Relaxed crystal structures

H (P63/mmc), relaxed in r2SCAN+rVV10:
{"group": "P6_3/mmc", "cell": {"a": 3.397, "c": 5.286}, "sites": [["H", "4f", "1/3", "2/3", 0.1798]]}

LaH3 (Fm-3m), relaxed in r2SCAN+rVV10:
{"group": "Fm-3m", "cell": {"a": 5.554}, "sites": [["La", "4a", 0, 0, 0], ["H", "4b", 0.5, 0.5, 0.5], ["H", "8c", 0.25, 0.25, 0.25]]}

ScHS (P-6m2), relaxed in r2SCAN+rVV10:
{"group": "P-6m2", "cell": {"a": 3.49, "c": 3.512}, "sites": [["Sc", "1a", 0, 0, 0], ["H", "1c", "1/3", "2/3", 0], ["S", "1f", "2/3", "1/3", 0.5]]}

ZrPH (P-6m2), relaxed in r2SCAN+rVV10:
{"group": "P-6m2", "cell": {"a": 3.561, "c": 3.517}, "sites": [["Zr", "1a", 0, 0, 0], ["H", "1c", "1/3", "2/3", 0], ["P", "1f", "2/3", "1/3", 0.5]]}

ScHTe (P-6m2), relaxed in r2SCAN+rVV10:
{"group": "P-6m2", "cell": {"a": 3.78, "c": 4.002}, "sites": [["Sc", "1a", 0, 0, 0], ["H", "1c", "1/3", "2/3", 0], ["Te", "1f", "2/3", "1/3", 0.5]]}

LaHTe (P-6m2), relaxed in r2SCAN+rVV10:
{"group": "P-6m2", "cell": {"a": 4.223, "c": 4.424}, "sites": [["La", "1a", 0, 0, 0], ["H", "1c", "1/3", "2/3", 0], ["Te", "1f", "2/3", "1/3", 0.5]]}
